Relaxed crystal structures

NiAuF6 (R-3), relaxed in r2SCAN+U:
{"group": "R-3", "cell": {"a": 4.987, "c": 13.967}, "sites": [["Ni", "3a", 0, 0, 0], ["Au", "3b", 0, 0, 0.5], ["F", "18f", 0.0029, 0.3497, 0.7488]]}

LiNi2F6 (R3), relaxed in r2SCAN+U:
{"group": "R3", "cell": {"a": 4.976, "c": 13.407}, "sites": [["Li", "3a", 0, 0, 0.297], ["Ni", "3a", 0, 0, -0.0033], ["Ni", "3a", 0, 0, 0.4985], ["F", "9b", -0.0125, 0.3756, 0.7414], ["F", "9b", -0.0012, -0.3626, 0.2469]]}

NiAuF4 (P-1), relaxed in r2SCAN+U:
{"group": "P-1", "cell": {"a": 3.108, "b": 4.769, "c": 5.501, "alpha": 82.99, "beta": 77.69, "gamma": 84.35}, "sites": [["Ni", "1a", 0, 0, 0], ["Au", "1h", 0.5, 0.5, 0.5], ["F", "2i", 0.1242, 0.8024, 0.6988], ["F", "2i", 0.4817, 0.7621, 0.1444]]}

KNi2F6 (Fm-3m), relaxed in PBE+U:
{"group": "Fm-3m", "cell": {"a": 7.933}, "sites": [["K", "4a", 0, 0, 0], ["Ni", "8c", 0.25, 0.25, 0.25], ["F", "24d", 0, 0.25, 0.25]]}

NiRhF6 (R-3), relaxed in r2SCAN+U:
{"group": "R-3", "cell": {"a": 4.933, "c": 13.535}, "sites": [["Ni", "3a", 0, 0, 0], ["Rh", "3b", 0, 0, 0.5], ["F", "18f", -0.01, 0.3484, 0.7505]]}
